Relaxed structures: Y3ScO6

In Y3ScO6, one O atom in 24 (site 2 of 2) was replaced by P or S. All runs used one cell of 40 atoms, in which the atoms and the lattice relaxed.

Y3ScO6 (R-3), relaxed in r2SCAN+rVV10:
{"group": "R-3", "cell": {"a": 9.424, "c": 10.921}, "sites": [["O", "18f", 0.027, 0.209, 0.4032], ["O", "18f", 0.0278, 0.1858, 0.8798], ["Sc", "3a", 0, 0, 0], ["Sc", "3b", 0, 0, 0.5], ["Y", "18f", 0.0413, 0.2671, 0.2056]]}

Y3ScO6 (R-3), relaxed in CAM-B3LYP:
{"group": "R-3", "cell": {"a": 9.447, "c": 10.979}, "sites": [["O", "18f", 0.0276, 0.1854, 0.8797], ["O", "18f", 0.028, 0.2093, 0.4034], ["Sc", "3a", 0, 0, 0], ["Sc", "3b", 0, 0, 0.5], ["Y", "18f", 0.0411, 0.2669, 0.206]]}

P substituting for O (site 2 of 2) in Y3ScO6 (R-3), 1 in 24, spin-polarized, relaxed in HSE06:
40
Lattice="4.6599 -2.8663 7.4571 -4.6994 -2.8022 7.5061 0.0749 -5.3618 -7.3675" pbc="T T T"
O 1.856 -5.726 -2.796
O -1.026 -7.09 -2.635
Sc 0.065 -5.601 -1.529
O 1.091 -3.905 -0.801
O 0.788 -7.217 -0.572
O -1.761 -5.197 -0.521
O 3.087 -8.102 1.185
O -3.538 -6.927 1.355
Y 1.446 -3.571 1.405
O 0.619 -1.508 1.39
Y 0.937 -7.709 1.597
Y -2.198 -5.096 1.618
Y 3.874 -5.98 1.723
O 1.654 -5.658 2.285
Y -2.339 -8.512 2.513
O -0.514 -3.896 2.527
Y -1.375 -1.732 2.492
O -0.93 -6.765 2.58
Sc 0.131 -5.456 3.806
P 3.565 -7.025 4.12
O -1.622 -5.29 5.031
Y -3.853 -4.974 5.05
O 0.629 -7.001 5.226
Y 2.378 -2.496 5.2
Y 1.538 -9.1 5.338
O 1.004 -4.257 5.257
Y -1.446 -7.311 6.022
O 3.704 -4.188 6.028
O -3.125 -3.08 6.064
Y -0.915 -3.427 6.153
Y 2.245 -5.848 6.324
O -0.575 -9.427 6.383
Sc -4.641 -2.924 7.446
O -1.122 -6.852 8.167
O -0.76 -3.835 8.369
O 1.889 -5.764 8.462
Sc -0.006 -5.535 9.445
O 0.647 -7.349 10.345
O -1.855 -5.337 10.502
O 1.105 -4.091 10.526

P substituting for O (site 2 of 2) in Y3ScO6 (R-3), 1 in 24, spin-polarized, relaxed in PBEsol:
40
Lattice="4.6375 -2.8565 7.4027 -4.6892 -2.7889 7.4604 0.0839 -5.3372 -7.3172" pbc="T T T"
O 1.853 -5.699 -2.775
O -1.015 -7.049 -2.614
Sc 0.067 -5.566 -1.521
O 1.084 -3.867 -0.805
O 0.787 -7.179 -0.563
O -1.751 -5.168 -0.51
O 3.074 -8.083 1.152
O -3.504 -6.903 1.339
Y 1.446 -3.553 1.399
O 0.619 -1.504 1.381
Y 0.937 -7.681 1.599
Y -2.181 -5.071 1.622
Y 3.873 -5.968 1.674
O 1.668 -5.637 2.283
Y -2.326 -8.473 2.504
O -0.499 -3.871 2.521
Y -1.368 -1.714 2.477
O -0.918 -6.736 2.57
Sc 0.142 -5.428 3.788
P 3.509 -7.016 4.069
O -1.624 -5.261 4.981
Y -3.855 -4.972 5.005
O 0.617 -6.967 5.199
O 0.995 -4.235 5.242
Y 2.362 -2.482 5.181
Y 1.531 -9.053 5.307
Y -1.447 -7.27 5.979
O 3.687 -4.177 5.967
O -3.124 -3.067 5.998
Y -0.924 -3.413 6.115
Y 2.237 -5.827 6.283
O -0.58 -9.373 6.373
Sc -4.618 -2.926 7.391
O -1.129 -6.813 8.11
O -0.772 -3.819 8.318
O 1.886 -5.741 8.421
Sc -0.015 -5.516 9.389
O 0.627 -7.337 10.259
O -1.858 -5.318 10.443
O 1.086 -4.073 10.458

P substituting for O (site 2 of 2) in Y3ScO6 (R-3), 1 in 24, spin-polarized, relaxed in r2SCAN:
40
Lattice="4.6709 -2.8773 7.4549 -4.7126 -2.812 7.5055 0.077 -5.3742 -7.3634" pbc="T T T"
O 1.861 -5.74 -2.792
O -1.025 -7.109 -2.63
Sc 0.064 -5.612 -1.528
O 1.089 -3.906 -0.803
O 0.79 -7.232 -0.565
O -1.763 -5.212 -0.515
O 3.09 -8.136 1.172
O -3.538 -6.95 1.351
Y 1.452 -3.579 1.408
O 0.62 -1.514 1.39
Y 0.94 -7.734 1.607
Y -2.2 -5.11 1.628
Y 3.887 -6.002 1.699
O 1.664 -5.674 2.285
Y -2.343 -8.537 2.517
O -0.51 -3.904 2.534
Y -1.379 -1.735 2.493
O -0.929 -6.786 2.588
Sc 0.138 -5.47 3.808
P 3.574 -7.053 4.107
O -1.629 -5.302 5.019
Y -3.869 -4.996 5.043
O 0.628 -7.022 5.226
Y 2.382 -2.503 5.212
Y 1.538 -9.128 5.348
O 1.006 -4.27 5.263
Y -1.451 -7.326 6.016
O 3.714 -4.203 6.021
O -3.137 -3.089 6.056
Y -0.921 -3.44 6.152
Y 2.255 -5.87 6.322
O -0.58 -9.447 6.408
Sc -4.65 -2.944 7.445
O -1.125 -6.865 8.161
O -0.768 -3.851 8.37
O 1.896 -5.78 8.465
Sc -0.008 -5.555 9.447
O 0.643 -7.375 10.335
O -1.86 -5.361 10.508
O 1.099 -4.107 10.53

P substituting for O (site 2 of 2) in Y3ScO6 (R-3), 1 in 24, spin-polarized, relaxed in r2SCAN+rVV10:
40
Lattice="4.6581 -2.8751 7.4275 -4.7003 -2.8094 7.4785 0.0776 -5.3606 -7.3332" pbc="T T T"
O 1.852 -5.727 -2.778
O -1.02 -7.097 -2.612
Sc 0.063 -5.6 -1.52
O 1.08 -3.89 -0.802
O 0.788 -7.215 -0.555
O -1.758 -5.2 -0.507
O 3.078 -8.128 1.161
O -3.52 -6.939 1.343
Y 1.45 -3.571 1.403
O 0.619 -1.512 1.386
Y 0.937 -7.723 1.609
Y -2.19 -5.1 1.632
Y 3.878 -5.992 1.67
O 1.665 -5.664 2.275
Y -2.336 -8.521 2.514
O -0.504 -3.892 2.532
Y -1.374 -1.728 2.489
O -0.925 -6.775 2.586
Sc 0.147 -5.458 3.796
P 3.563 -7.049 4.081
O -1.626 -5.291 4.991
Y -3.863 -4.992 5.018
O 0.631 -7.011 5.206
Y 2.373 -2.5 5.202
Y 1.533 -9.114 5.34
O 1.005 -4.265 5.254
Y -1.448 -7.308 5.988
O 3.704 -4.198 5.994
O -3.131 -3.088 6.027
Y -0.921 -3.439 6.133
Y 2.253 -5.862 6.303
O -0.581 -9.422 6.406
Sc -4.634 -2.948 7.418
O -1.121 -6.845 8.125
O -0.772 -3.849 8.342
O 1.894 -5.769 8.442
Sc -0.009 -5.549 9.417
O 0.637 -7.369 10.291
O -1.857 -5.358 10.477
O 1.09 -4.102 10.499

P substituting for O (site 2 of 2) in Y3ScO6 (R-3), 1 in 24, spin-polarized, relaxed in CAM-B3LYP:
40
Lattice="4.6803 -2.8763 7.4829 -4.7064 -2.818 7.5212 0.0632 -5.386 -7.3875" pbc="T T T"
O 1.858 -5.754 -2.804
O -1.049 -7.135 -2.643
Sc 0.056 -5.633 -1.54
O 1.095 -3.937 -0.797
O 0.784 -7.26 -0.582
O -1.774 -5.224 -0.536
Sc 0.047 -0.114 -0.046
O 3.092 -8.125 1.213
O -3.562 -6.953 1.358
Y 1.447 -3.587 1.409
O 0.618 -1.513 1.395
Y 0.931 -7.74 1.593
Y -2.212 -5.12 1.613
Y 3.872 -5.995 1.752
O 1.644 -5.682 2.279
Y -2.351 -8.553 2.512
O -0.524 -3.919 2.528
Y -1.382 -1.75 2.498
O -0.941 -6.795 2.581
Sc 0.126 -5.484 3.808
P 3.644 -7.032 4.153
O -1.621 -5.319 5.05
Y -3.855 -4.982 5.075
O 0.645 -7.039 5.223
Y 2.39 -2.508 5.212
O 1.012 -4.282 5.255
Y 1.533 -9.158 5.364
Y -1.444 -7.348 6.035
O 3.717 -4.195 6.068
O -3.13 -3.096 6.101
Y -0.907 -3.447 6.165
Y 2.256 -5.872 6.333
O -0.575 -9.475 6.392
O -1.114 -6.883 8.189
O -0.751 -3.856 8.39
O 1.895 -5.787 8.476
Sc 0.003 -5.557 9.468
O 0.662 -7.365 10.384
O -1.849 -5.363 10.524
O 1.12 -4.106 10.557

S substituting for O (site 2 of 2) in Y3ScO6 (R-3), 1 in 24, relaxed in HSE06:
40
Lattice="4.7024 -2.8464 7.4324 -4.6887 -2.7862 7.4459 0.0453 -5.3786 -7.3446" pbc="T T T"
O 1.897 -5.75 -2.788
O -1.059 -7.049 -2.686
Sc 0.089 -5.593 -1.595
O 1.114 -3.925 -0.796
O 0.795 -7.239 -0.624
O -1.779 -5.194 -0.587
O 3.11 -8.064 1.276
O -3.577 -6.907 1.338
Y 1.449 -3.577 1.39
O 0.616 -1.507 1.386
Y 0.926 -7.699 1.548
Y -2.223 -5.103 1.559
Y 3.862 -5.968 1.848
O 1.623 -5.655 2.233
Y -1.394 -1.777 2.438
Y -2.35 -8.514 2.462
O -0.95 -6.766 2.525
O -0.541 -3.904 2.484
Sc 0.123 -5.464 3.753
S 3.715 -6.886 4.235
O -1.6 -5.277 5.008
Y -3.82 -4.955 5.051
O 0.635 -7.004 5.166
O 1.025 -4.246 5.178
Y 2.423 -2.494 5.161
Y 1.544 -9.095 5.298
Y -1.417 -7.32 5.99
O 3.732 -4.166 6.047
O -3.1 -3.052 6.049
Y -0.884 -3.396 6.087
Y 2.251 -5.835 6.241
O -0.547 -9.438 6.304
Sc -4.645 -2.877 7.412
O -1.086 -6.872 8.14
O -0.732 -3.824 8.298
O 1.903 -5.752 8.39
Sc 0.022 -5.516 9.38
O 0.691 -7.311 10.318
O -1.826 -5.325 10.412
O 1.147 -4.058 10.458

S substituting for O (site 2 of 2) in Y3ScO6 (R-3), 1 in 24, relaxed in PBEsol:
40
Lattice="4.6836 -2.8394 7.3964 -4.6702 -2.7749 7.4117 0.0491 -5.3587 -7.309" pbc="T T T"
O 1.887 -5.73 -2.775
O -1.049 -7.025 -2.666
Sc 0.092 -5.572 -1.579
O 1.11 -3.898 -0.795
O 0.799 -7.219 -0.616
O -1.768 -5.173 -0.576
O 3.1 -8.038 1.264
O -3.552 -6.882 1.327
Y 1.448 -3.559 1.383
O 0.614 -1.502 1.38
Y 0.926 -7.676 1.548
Y -2.209 -5.08 1.564
Y 3.85 -5.948 1.825
O 1.62 -5.634 2.216
Y -1.385 -1.763 2.432
Y -2.338 -8.481 2.452
O -0.941 -6.741 2.514
O -0.529 -3.88 2.479
Sc 0.134 -5.442 3.736
S 3.691 -6.885 4.199
O -1.594 -5.257 4.974
Y -3.809 -4.949 5.022
O 0.639 -6.982 5.139
Y 2.412 -2.486 5.144
O 1.024 -4.234 5.165
Y 1.543 -9.064 5.281
Y -1.409 -7.291 5.954
O 3.718 -4.159 6.008
O -3.091 -3.047 6.007
Y -0.882 -3.389 6.059
Y 2.248 -5.82 6.215
O -0.545 -9.396 6.283
Sc -4.624 -2.87 7.373
O -1.08 -6.836 8.091
O -0.739 -3.811 8.261
O 1.905 -5.731 8.361
Sc 0.022 -5.496 9.34
O 0.681 -7.294 10.267
O -1.825 -5.309 10.369
O 1.14 -4.038 10.414

S substituting for O (site 2 of 2) in Y3ScO6 (R-3), 1 in 24, relaxed in r2SCAN:
40
Lattice="4.7153 -2.8588 7.4413 -4.6998 -2.7978 7.4539 0.045 -5.3908 -7.3489" pbc="T T T"
O 1.9 -5.766 -2.788
O -1.06 -7.073 -2.681
Sc 0.09 -5.61 -1.591
O 1.113 -3.93 -0.796
O 0.798 -7.259 -0.615
O -1.779 -5.208 -0.579
O 3.116 -8.091 1.273
O -3.583 -6.928 1.337
Y 1.455 -3.583 1.394
O 0.618 -1.51 1.386
Y 0.929 -7.725 1.56
Y -2.226 -5.117 1.572
Y 3.871 -5.985 1.838
O 1.627 -5.67 2.233
Y -1.395 -1.779 2.443
Y -2.357 -8.538 2.467
O -0.95 -6.788 2.534
O -0.538 -3.912 2.493
Sc 0.129 -5.48 3.759
S 3.725 -6.923 4.228
O -1.606 -5.295 5.006
Y -3.832 -4.978 5.055
O 0.642 -7.027 5.17
O 1.03 -4.264 5.19
Y 2.428 -2.505 5.176
Y 1.548 -9.126 5.316
Y -1.418 -7.342 5.991
O 3.744 -4.185 6.053
Y -0.887 -3.412 6.094
O -3.11 -3.067 6.052
Y 2.262 -5.858 6.249
O -0.551 -9.464 6.325
Sc -4.656 -2.893 7.419
O -1.083 -6.887 8.141
O -0.739 -3.841 8.308
O 1.913 -5.768 8.403
Sc 0.023 -5.536 9.393
O 0.689 -7.337 10.331
O -1.831 -5.349 10.43
O 1.146 -4.073 10.478

S substituting for O (site 2 of 2) in Y3ScO6 (R-3), 1 in 24, relaxed in r2SCAN+rVV10:
40
Lattice="4.704 -2.8573 7.4148 -4.6873 -2.7934 7.4277 0.0469 -5.3782 -7.3202" pbc="T T T"
O 1.894 -5.755 -2.774
O -1.052 -7.062 -2.664
Sc 0.09 -5.597 -1.58
O 1.108 -3.914 -0.795
O 0.799 -7.245 -0.607
O -1.772 -5.196 -0.57
O 3.109 -8.083 1.263
O -3.565 -6.916 1.329
Y 1.453 -3.574 1.39
O 0.617 -1.507 1.384
Y 0.929 -7.714 1.561
Y -2.216 -5.105 1.576
Y 3.863 -5.977 1.811
O 1.627 -5.659 2.222
Y -1.39 -1.771 2.441
Y -2.348 -8.52 2.464
O -0.943 -6.774 2.531
O -0.531 -3.9 2.492
Sc 0.138 -5.468 3.748
S 3.712 -6.925 4.196
O -1.601 -5.284 4.981
Y -3.824 -4.975 5.031
O 0.643 -7.018 5.152
O 1.03 -4.258 5.18
Y 2.422 -2.502 5.165
Y 1.547 -9.112 5.307
Y -1.414 -7.325 5.965
O 3.736 -4.182 6.025
O -3.105 -3.064 6.023
Y -0.886 -3.41 6.075
Y 2.262 -5.852 6.23
O -0.549 -9.441 6.321
Sc -4.641 -2.895 7.391
O -1.078 -6.868 8.106
O -0.742 -3.838 8.282
O 1.913 -5.758 8.379
Sc 0.024 -5.529 9.364
O 0.684 -7.331 10.289
O -1.828 -5.344 10.398
O 1.14 -4.068 10.447
